Relaxed point defects in TiMo2Tc2TaNb (R3m)

Each is one defect in a periodic cell, named by the atoms that it adds and removes. Nearby atoms may have rearranged, and its site needn't be the most stable one. Unless it was free, the lattice is the bulk crystal's, which may come from another functional.

One Ti vacancy (Mo14Nb7Ta7Tc14Ti6), relaxed in r2SCAN:
48
Lattice="-2.2178 -6.4022 6.5224 -6.6534 -1.2804 -6.5224 4.4356 -5.1218 -6.5224" pbc="T T T"
Mo -2.218 -6.402 -10.208
Nb -4.431 -7.684 -8.327
Nb -0.001 -7.678 -8.327
Nb -2.222 -3.845 -8.327
Tc -2.218 -6.402 -7.465
Ti -2.22 -8.972 -6.517
Ti -4.443 -5.115 -6.517
Ti 0.009 -5.119 -6.517
Tc -2.192 -11.511 -5.569
Tc -4.436 -7.684 -5.572
Tc 0.001 -7.682 -5.572
Tc -6.655 -3.87 -5.569
Tc -2.219 -3.84 -5.572
Tc 2.194 -3.826 -5.569
Ta -4.436 -10.276 -4.772
Ta 2.246 -6.386 -4.772
Ta -4.464 -2.545 -4.772
Ta -2.218 -6.402 -4.736
Mo -6.656 -8.961 -3.658
Mo -2.213 -8.97 -3.658
Mo 2.218 -8.966 -3.658
Mo -4.444 -5.123 -3.658
Mo 0.003 -5.114 -3.658
Mo -2.215 -1.279 -3.658
Mo -2.221 -11.528 -2.871
Mo -4.44 -7.69 -2.868
Mo 0.008 -7.683 -2.868
Mo -6.655 -3.836 -2.871
Mo -2.222 -3.834 -2.868
Mo 2.223 -3.843 -2.871
Nb 0.032 -10.263 -1.757
Nb -6.686 -6.42 -1.757
Nb -2.218 -6.402 -1.793
Nb 0.001 -2.523 -1.757
Tc -6.628 -8.979 -0.959
Tc -2.216 -8.965 -0.957
Tc 2.219 -8.934 -0.959
Tc -4.437 -5.122 -0.957
Tc 0.001 -5.12 -0.957
Tc -2.244 -1.294 -0.959
Ti -4.445 -7.686 0.01
Ti 0.007 -7.69 0.01
Ti -2.216 -3.832 0.01
Tc -2.218 -6.402 0.937
Ta -2.214 -8.959 1.797
Ta -4.434 -5.127 1.797
Ta -0.005 -5.121 1.797
Mo -2.218 -6.402 3.677

One Ta vacancy (Mo14Nb7Ta6Tc14Ti7), relaxed in r2SCAN:
48
Lattice="-2.2178 -6.4022 6.5224 -6.6534 -1.2804 -6.5224 4.4356 -5.1218 -6.5224" pbc="T T T"
Mo -2.207 -6.391 -10.185
Nb -4.436 -7.694 -8.313
Nb -0.009 -7.68 -8.311
Nb -2.181 -3.831 -8.309
Tc -2.215 -6.406 -7.442
Ti -2.218 -8.958 -6.472
Ti -4.42 -5.124 -6.524
Ti 0.002 -5.119 -6.512
Tc -4.413 -7.662 -5.566
Tc -0.02 -7.665 -5.567
Tc -2.225 -3.886 -5.553
Tc -6.651 -3.849 -5.581
Tc 2.238 -3.845 -5.563
Ta -4.369 -10.207 -4.713
Ta -0.065 -10.215 -4.712
Mo -2.211 -6.45 -4.701
Ta 2.223 -6.402 -4.739
Ta -4.43 -2.581 -4.738
Mo -6.629 -8.964 -3.666
Mo 2.195 -8.965 -3.661
Mo -4.41 -5.148 -3.665
Mo -0.02 -5.15 -3.672
Mo -2.224 -1.277 -3.667
Mo -2.221 -11.519 -2.896
Mo -4.419 -7.694 -2.901
Mo -0.01 -7.7 -2.901
Mo -2.217 -3.857 -2.865
Mo -6.653 -3.842 -2.861
Mo 2.233 -3.845 -2.87
Nb -0.034 -10.227 -1.79
Nb -2.217 -6.459 -1.815
Nb -6.641 -6.399 -1.795
Nb 0.005 -2.568 -1.799
Tc 0.001 -5.134 -0.954
Tc -6.647 -8.971 -0.95
Tc -2.222 -8.967 -0.888
Tc 2.221 -8.961 -0.937
Tc -4.434 -5.122 -0.943
Tc -2.217 -1.288 -0.948
Ti 2.21 -11.515 0.003
Ti -4.423 -7.678 0.008
Ti -0.006 -7.694 0.011
Ti -2.221 -3.871 -0.002
Tc -6.651 -6.418 0.935
Tc -2.226 -6.391 0.954
Ta -2.218 -8.972 1.785
Ta -0.004 -5.123 1.785
Mo -2.224 -6.4 3.651

One Nb vacancy (Mo14Nb6Ta7Tc14Ti7), relaxed in r2SCAN:
48
Lattice="-2.2178 -6.4022 6.5224 -6.6534 -1.2804 -6.5224 4.4356 -5.1218 -6.5224" pbc="T T T"
Mo -2.22 -6.395 -10.176
Nb -4.442 -7.687 -8.308
Nb -0.005 -7.679 -8.313
Tc -2.211 -6.39 -7.479
Tc -4.45 -2.573 -7.461
Ti -4.431 -12.796 -6.509
Ti -2.231 -8.966 -6.515
Ti -4.423 -5.13 -6.513
Ti -0.026 -5.132 -6.505
Tc -4.442 -7.683 -5.637
Tc -0.008 -7.689 -5.573
Tc -6.657 -3.851 -5.576
Tc -2.216 -3.842 -5.581
Tc 2.21 -3.847 -5.579
Ta -4.441 -10.212 -4.746
Ta -2.26 -6.428 -4.719
Ta 2.215 -6.411 -4.728
Ta -4.428 -2.571 -4.731
Mo 2.225 -8.978 -3.655
Mo -0.015 -5.133 -3.658
Mo -2.219 -1.28 -3.661
Mo -6.657 -8.963 -3.636
Mo -2.235 -8.959 -3.627
Mo -4.433 -5.141 -3.627
Mo -2.233 -11.503 -2.864
Mo -0.032 -7.679 -2.852
Mo -6.642 -3.865 -2.858
Mo -2.228 -3.876 -2.86
Mo 2.218 -3.835 -2.857
Nb -4.445 -10.161 -1.82
Nb 0.003 -10.248 -1.79
Nb -6.58 -6.449 -1.819
Mo -2.262 -6.434 -1.83
Nb -0.014 -2.576 -1.79
Tc 2.223 -8.984 -0.962
Tc -2.212 -8.936 -0.957
Tc -4.406 -5.131 -0.957
Tc -0.044 -5.138 -0.971
Tc -2.224 -1.287 -0.946
Ti -4.429 -7.679 -0.024
Ti -0.003 -7.681 0.003
Ti -2.215 -3.859 0.014
Tc -6.65 -6.405 0.936
Tc -2.223 -6.406 0.916
Ta -2.219 -8.956 1.786
Ta -4.447 -5.125 1.788
Ta 0.024 -5.146 1.776
Mo -2.202 -6.406 3.66

One Mo vacancy (Mo13Nb7Ta7Tc14Ti7), relaxed in r2SCAN:
48
Lattice="-2.2178 -6.4022 6.5224 -6.6534 -1.2804 -6.5224 4.4356 -5.1218 -6.5224" pbc="T T T"
Mo -2.218 -6.402 -10.182
Nb -4.439 -7.672 -8.314
Nb -0.008 -7.691 -8.314
Nb -2.207 -3.844 -8.314
Tc -2.218 -6.402 -7.469
Ti -2.211 -8.977 -6.511
Ti -4.451 -5.121 -6.511
Ti 0.009 -5.108 -6.511
Tc -2.222 -11.525 -5.585
Tc -4.435 -7.679 -5.577
Tc -0.003 -7.684 -5.577
Tc -6.652 -3.837 -5.585
Tc -2.215 -3.843 -5.577
Tc 2.221 -3.844 -5.585
Ta -4.446 -10.243 -4.734
Ta -2.218 -6.402 -4.731
Ta 2.222 -6.411 -4.734
Ta -4.43 -2.553 -4.734
Mo -2.208 -8.97 -3.656
Mo -4.446 -5.127 -3.656
Mo 0.001 -5.11 -3.656
Mo -6.662 -8.959 -3.634
Mo 2.219 -8.973 -3.634
Mo -2.21 -1.274 -3.634
Mo -2.196 -11.522 -2.867
Mo -4.454 -7.682 -2.861
Mo 0.008 -7.699 -2.861
Mo -6.663 -3.861 -2.867
Mo -2.208 -3.826 -2.861
Mo 2.205 -3.824 -2.867
Nb 0.079 -10.285 -1.822
Nb -6.729 -6.45 -1.822
Nb -2.218 -6.402 -1.787
Nb -0.003 -2.472 -1.822
Tc -2.208 -8.981 -0.962
Tc -4.456 -5.122 -0.962
Tc 0.01 -5.104 -0.962
Tc -6.64 -8.97 -0.941
Tc 2.217 -8.948 -0.941
Tc -2.231 -1.288 -0.941
Ti -4.434 -7.674 0.001
Ti -0.008 -7.686 0.001
Ti -2.211 -3.847 0.001
Tc -2.218 -6.402 0.885
Ta -2.216 -8.928 1.774
Ta -4.406 -5.141 1.774
Ta -0.031 -5.138 1.774
Ti -2.218 -6.402 6.518

One Tc vacancy (Mo14Nb7Ta7Tc13Ti7), relaxed in r2SCAN:
48
Lattice="-2.2178 -6.4022 6.5224 -6.6534 -1.2804 -6.5224 4.4356 -5.1218 -6.5224" pbc="T T T"
Ti -2.218 -6.402 -13.029
Mo -2.218 -6.402 -10.155
Nb -4.356 -7.633 -8.269
Nb -0.083 -7.639 -8.269
Nb -2.215 -3.935 -8.269
Tc -4.428 -10.229 -7.465
Tc 2.202 -6.403 -7.465
Tc -4.427 -2.574 -7.465
Ti -2.221 -8.945 -6.51
Ti -4.419 -5.128 -6.51
Ti -0.014 -5.133 -6.51
Tc -2.215 -11.522 -5.58
Tc -4.451 -7.693 -5.554
Tc 0.017 -7.691 -5.554
Tc -6.653 -3.845 -5.58
Tc -2.219 -3.822 -5.554
Tc 2.214 -3.84 -5.58
Ta -2.218 -6.402 -4.817
Ta -4.435 -10.257 -4.723
Ta 2.229 -6.395 -4.723
Ta -4.447 -2.555 -4.723
Mo -2.221 -8.955 -3.658
Mo -4.427 -5.123 -3.658
Mo -0.005 -5.129 -3.658
Mo -6.652 -8.966 -3.646
Mo 2.22 -8.96 -3.646
Mo -2.221 -1.28 -3.646
Mo -2.207 -11.514 -2.876
Mo -4.43 -7.7 -2.854
Mo 0.012 -7.669 -2.854
Mo -6.65 -3.855 -2.876
Mo -2.236 -3.838 -2.854
Mo 2.204 -3.837 -2.876
Nb 0.003 -10.238 -1.781
Nb -6.65 -6.407 -1.781
Nb -2.218 -6.402 -1.801
Nb -0.006 -2.561 -1.781
Tc -2.222 -8.974 -0.947
Tc -4.443 -5.113 -0.947
Tc 0.011 -5.12 -0.947
Ti -4.433 -7.691 0.005
Ti 0.006 -7.677 0.005
Ti -2.226 -3.839 0.005
Tc -2.218 -6.402 0.952
Ta -2.214 -8.96 1.792
Ta -4.435 -5.127 1.792
Ta -0.005 -5.12 1.792
Mo -2.218 -6.402 3.668
